Relaxed crystal structures

ZrTi2N3 (P-3m1), relaxed in r2SCAN:
{"group": "P-3m1", "cell": {"a": 3.083, "c": 7.537}, "sites": [["Zr", "1a", 0, 0, 0], ["Ti", "2d", "1/3", "2/3", 0.3415], ["N", "2d", "1/3", "2/3", 0.8169], ["N", "1b", 0, 0, 0.5]]}

Ti6O7N3 (Cm), relaxed in r2SCAN:
{"group": "Cm", "cell": {"a": 9.552, "b": 3.829, "c": 9.916, "beta": 90.44}, "sites": [["Ti", "2a", 0.198, 0, 0.25], ["Ti", "2a", 0.8034, 0, 0.7593], ["Ti", "2a", 0.1395, 0, 0.5795], ["Ti", "2a", 0.8547, 0, 0.0769], ["Ti", "2a", 0.1439, 0, 0.9412], ["Ti", "2a", 0.8592, 0, 0.4349], ["N", "2a", 0.7631, 0, 0.2605], ["N", "2a", 0.2335, 0, 0.7581], ["N", "2a", 0.3024, 0, 0.0748], ["O", "2a", 0.0424, 0, 0.1278], ["O", "2a", 0.9519, 0, 0.627], ["O", "2a", 0.0443, 0, 0.3906], ["O", "2a", 0.9463, 0, 0.8905], ["O", "2a", 0.6852, 0, 0.5719], ["O", "2a", 0.312, 0, 0.4432], ["O", "2a", 0.676, 0, 0.9362]]}

HfTi2N3 (P63/mmc), relaxed in r2SCAN:
{"group": "P6_3/mmc", "cell": {"a": 3.061, "c": 30.335}, "sites": [["Hf", "4f", "1/3", "2/3", 0.798], ["Ti", "4f", "1/3", "2/3", 0.0391], ["Ti", "4e", 0, 0, 0.1199], ["N", "2a", 0, 0, 0], ["N", "4f", "1/3", "2/3", 0.9206], ["N", "4f", "1/3", "2/3", 0.1587], ["N", "2b", 0, 0, 0.25]]}

HfTi2N3 (P63/mmc), relaxed in r2SCAN:
{"group": "P6_3/mmc", "cell": {"a": 3.047, "c": 15.207}, "sites": [["Hf", "2b", 0, 0, 0.25], ["Ti", "4f", "1/3", "2/3", 0.0797], ["N", "2a", 0, 0, 0], ["N", "4f", "1/3", "2/3", 0.8422]]}

HfTi2N3 (C2/m), relaxed in r2SCAN:
{"group": "C2/m", "cell": {"a": 5.328, "b": 9.242, "c": 5.303, "beta": 109.4}, "sites": [["Hf", "4g", 0, 0.1662, 0], ["Ti", "2b", 0, 0.5, 0], ["Ti", "2c", 0, 0, 0.5], ["Ti", "4h", 0, 0.3395, 0.5], ["N", "4i", 0.2557, 0, 0.2565], ["N", "8j", 0.2499, 0.3348, 0.2568]]}

HfTi2N3 (I4/mmm), relaxed in r2SCAN:
{"group": "I4/mmm", "cell": {"a": 3.077, "c": 13.103}, "sites": [["Hf", "2a", 0, 0, 0], ["Ti", "4e", 0, 0, 0.325], ["N", "2b", 0, 0, 0.5], ["N", "4e", 0, 0, 0.1674]]}
